Relaxed structures: P63/mmc La(0001) on P63mc AlN(0001)B

3 cells of La(0001) on 4 of AlN(0001)B, with [01-10] along [11-20]; the film is strained by −4.5% and −4.5% in the plane and +7.3% along its normal. The learned potential PET-MAD placed the film on the substrate, for up to three pairs of terminations. DFT then relaxed up to 6 Å on each side of the interface, with the rest of the substrate held and the rest of the film rigid, and the same atoms of each slab alone.

The interface (Al36La12N36), relaxed in r2SCAN+rVV10:
84
Lattice="6.2031 0 0 3.1016 5.3721 0 0 0 46.08" pbc="T T F"
N 3.1 5.369 6.572
Al 1.361 0.788 7.656
Al 4.839 0.787 7.655
Al 3.099 3.798 7.656
N 3.099 1.789 8.02
Al 6.2 3.582 8.282
N 6.2 1.818 8.489
N 4.672 4.463 8.491
N 7.728 4.463 8.49
Al 3.1 1.791 10.131
Al 6.202 1.767 10.355
Al 4.63 4.489 10.357
Al 7.775 4.49 10.357
N 1.576 0.911 10.881
N 4.624 0.911 10.881
N 3.1 3.551 10.881
N 6.202 3.581 10.898
Al 1.551 0.895 12.784
Al 4.652 0.895 12.784
Al 3.102 3.581 12.784
Al 6.203 3.581 12.784
N 3.102 1.791 13.372
N 6.203 1.791 13.372
N 4.652 4.477 13.372
N 7.754 4.477 13.372
Al 3.102 1.791 15.27
Al 6.203 1.791 15.27
Al 4.652 4.477 15.27
Al 7.754 4.477 15.27
N 1.551 0.895 15.858
N 4.652 0.895 15.858
N 3.102 3.581 15.858
N 6.203 3.581 15.858
Al 1.551 0.895 17.755
Al 4.652 0.895 17.755
Al 3.102 3.581 17.755
Al 6.203 3.581 17.755
N 3.102 1.791 18.344
N 6.203 1.791 18.344
N 4.652 4.477 18.344
N 7.754 4.477 18.344
Al 3.102 1.791 20.241
Al 6.203 1.791 20.241
Al 4.652 4.477 20.241
Al 7.754 4.477 20.241
N 1.551 0.895 20.83
N 4.652 0.895 20.83
N 3.102 3.581 20.83
N 6.203 3.581 20.83
Al 1.551 0.895 22.727
Al 4.652 0.895 22.727
Al 3.102 3.581 22.727
Al 6.203 3.581 22.727
N 3.106 1.793 23.332
N 6.202 1.789 23.318
N 4.649 4.477 23.318
N 7.754 4.477 23.326
Al 3.111 1.794 25.237
Al 6.21 1.775 25.206
Al 4.637 4.49 25.209
Al 7.756 4.477 25.222
N 1.558 0.9 25.8
N 4.666 0.886 25.829
N 3.097 3.591 25.828
N 6.19 3.577 25.77
Al 6.11 3.537 27.626
Al 1.595 0.924 27.697
Al 4.69 0.895 27.746
Al 3.106 3.597 27.75
N 3.138 1.794 28.279
N 6.246 1.807 28.344
N 4.668 4.508 28.335
La 0.48 0.15 30.521
La 6.779 3.782 30.513
La 3.55 2.057 30.697
La 6.005 1.528 33.497
La 5.838 5.028 33.605
La 2.845 3.254 33.769
La 1.702 1.667 36.627
La 4.804 3.458 36.627
La 7.906 5.249 36.627
La 3.767 1.666 39.625
La 6.868 3.457 39.625
La 3.767 5.248 39.625

The strained slab of P63/mmc La(0001) alone (La12), relaxed in r2SCAN+rVV10:
12
Lattice="6.2031 0 0 3.1016 5.3721 0 0 0 22.4" pbc="T T F"
La 1.774 0.375 6.737
La 4.923 2.079 6.735
La 7.911 3.883 6.736
La 3.846 0.263 9.638
La 3.84 3.842 9.591
La 6.946 2.067 9.706
La 5.917 0.303 12.714
La 2.815 2.094 12.714
La 5.917 3.885 12.714
La 1.778 0.302 15.713
La 4.879 2.093 15.713
La 7.981 3.884 15.713

The interface (Al36La12N36), relaxed in r2SCAN+rVV10:
84
Lattice="6.2031 0 0 3.1016 5.3721 0 0 0 46.08" pbc="T T F"
Al 1.517 0.88 6.801
Al 4.677 0.877 6.799
Al 3.097 3.615 6.8
N 3.099 1.79 7.022
N 6.198 1.747 7.054
N 4.606 4.501 7.056
N 7.786 4.497 7.054
Al 6.202 1.835 8.91
Al 4.692 4.454 8.911
Al 7.715 4.454 8.91
Al 3.101 1.791 9.033
N 1.55 0.896 9.523
N 4.652 0.895 9.524
N 3.101 3.581 9.523
N 6.204 3.58 9.57
Al 1.551 0.895 11.434
Al 4.652 0.895 11.434
Al 3.102 3.581 11.434
Al 6.203 3.581 11.434
N 3.102 1.791 12.023
N 6.203 1.791 12.023
N 4.652 4.477 12.023
N 7.754 4.477 12.023
Al 3.102 1.791 13.92
Al 6.203 1.791 13.92
Al 4.652 4.477 13.92
Al 7.754 4.477 13.92
N 1.551 0.895 14.508
N 4.652 0.895 14.508
N 3.102 3.581 14.508
N 6.203 3.581 14.508
Al 1.551 0.895 16.406
Al 4.652 0.895 16.406
Al 3.102 3.581 16.406
Al 6.203 3.581 16.406
N 3.102 1.791 16.994
N 6.203 1.791 16.994
N 4.652 4.477 16.994
N 7.754 4.477 16.994
Al 3.102 1.791 18.892
Al 6.203 1.791 18.892
Al 4.652 4.477 18.892
Al 7.754 4.477 18.892
N 1.551 0.895 19.48
N 4.652 0.895 19.48
N 3.102 3.581 19.48
N 6.203 3.581 19.48
Al 1.551 0.895 21.378
Al 4.652 0.895 21.378
Al 3.102 3.581 21.378
Al 6.203 3.581 21.378
N 3.102 1.791 21.966
N 6.203 1.791 21.966
N 4.652 4.477 21.966
N 7.754 4.477 21.966
Al 3.101 1.791 23.874
Al 6.203 1.785 23.857
Al 4.647 4.479 23.857
Al 7.759 4.479 23.857
N 6.203 3.581 24.445
N 1.544 0.891 24.457
N 4.659 0.891 24.457
N 3.102 3.589 24.457
Al 6.204 3.58 26.319
Al 1.543 0.89 26.358
Al 4.66 0.89 26.358
Al 3.102 3.591 26.359
N 3.101 1.791 26.852
N 6.202 1.792 27.025
N 4.655 4.475 27.025
N 7.752 4.476 27.026
Al 3.1 1.791 28.714
La 6.199 0.005 29.066
La 6.196 3.588 29.252
La 3.103 1.784 31.475
La 7.363 5.155 33.447
La 7.035 1.764 33.496
La 4.259 3.743 33.494
La 6.201 0.001 36.514
La 3.1 1.792 36.514
La 6.201 3.582 36.514
La 2.062 0 39.512
La 5.164 1.791 39.512
La 8.265 3.582 39.512
